Relaxed structures from a DFT study of gaseous GaFCl; name: chlorofluorogallium

They can include metastable forms and fragments. An ion may have rearranged or come apart. Learned potentials proposed many of the starting structures.

The neutral form of GaFCl (1 Cl, 1 F and 1 Ga atoms, doublet), relaxed in ωB97X-D3(BJ):
3
pbc="F F F"
Ga -0.605 0.323 0.036
F 0.251 0.692 -1.458
Cl 0.354 -1.015 1.422

The cation of GaFCl (1 Cl, 1 F and 1 Ga atoms, charge +1, singlet), relaxed in ωB97X-D3(BJ):
3
pbc="F F F"
Ga -0.002 0.057 -0.098
F -0.026 0.881 -1.551
Cl 0.028 -0.938 1.649

The anion of GaFCl (1 Cl, 1 F and 1 Ga atoms, charge -1, singlet), relaxed in ωB97X-D3(BJ):
3
pbc="F F F"
Ga -0.812 0.488 -0.028
F 0.453 0.534 -1.39
Cl 0.359 -1.022 1.418
